Relaxed structures from a DFT study of gaseous RuHCl; name: chlorohydridoruthenium

They can include metastable forms and fragments. An ion may have rearranged or come apart. Learned potentials proposed many of the starting structures.

The neutral form of RuHCl (1 Cl, 1 H and 1 Ru atoms, quintet), relaxed in ωB97X-D3(BJ):
3
pbc="F F F"
Ru -0.274 0.034 -0.188
H -1.073 -1.424 -0.427
Cl 1.347 1.391 0.615

The cation of RuHCl (1 Cl, 1 H and 1 Ru atoms, charge +1, quartet), relaxed in ωB97X-D3(BJ):
3
pbc="F F F"
Ru -0.625 0.362 -0.518
H -0.486 -1.113 -0.079
Cl 1.111 0.751 0.597

The anion of RuHCl (1 Cl, 1 H and 1 Ru atoms, charge -1, quartet), relaxed in ωB97X-D3(BJ):
3
pbc="F F F"
Ru -0.146 -0.133 -0.071
H -1.342 -1.244 -0.64
Cl 1.488 1.377 0.711
